Relaxed crystal structures

Sc2BC2 (I4/mmm), relaxed in PBEsol:
{"group": "I4/mmm", "cell": {"a": 3.298, "c": 10.597}, "sites": [["Sc", "4e", 0, 0, 0.3486], ["B", "2a", 0, 0, 0], ["C", "4e", 0, 0, 0.1399]]}

ScBC (P63/mmc), relaxed in r2SCAN:
{"group": "P6_3/mmc", "cell": {"a": 2.91, "c": 7.309}, "sites": [["Sc", "2a", 0, 0, 0], ["B", "2c", "1/3", "2/3", 0.25], ["C", "2d", "1/3", "2/3", 0.75]]}

LuRu3B2 (P6/mmm), relaxed in r2SCAN:
{"group": "P6/mmm", "cell": {"a": 5.442, "c": 3.005}, "sites": [["Lu", "1a", 0, 0, 0], ["Ru", "3g", 0.5, 0, 0.5], ["B", "2c", "1/3", "2/3", 0]]}

LuRu3B2 (P6/mmm), relaxed in PBEsol:
{"group": "P6/mmm", "cell": {"a": 5.42, "c": 2.986}, "sites": [["Lu", "1a", 0, 0, 0], ["Ru", "3g", 0.5, 0, 0.5], ["B", "2c", "1/3", "2/3", 0]]}

Si2BAs (I-42d), relaxed in r2SCAN:
{"group": "I-42d", "cell": {"a": 5.085, "c": 10.043}, "sites": [["Si", "8d", 0.188, 0.25, 0.125], ["B", "4a", 0, 0, 0], ["As", "4b", 0, 0, 0.5]]}

Si2BAs (R3m), relaxed in r2SCAN:
{"group": "R3m", "cell": {"a": 3.625, "c": 17.849}, "sites": [["B", "3a", 0, 0, 0], ["Si", "3a", 0, 0, 0.114], ["Si", "3a", 0, 0, 0.4971], ["As", "3a", 0, 0, 0.6302]]}
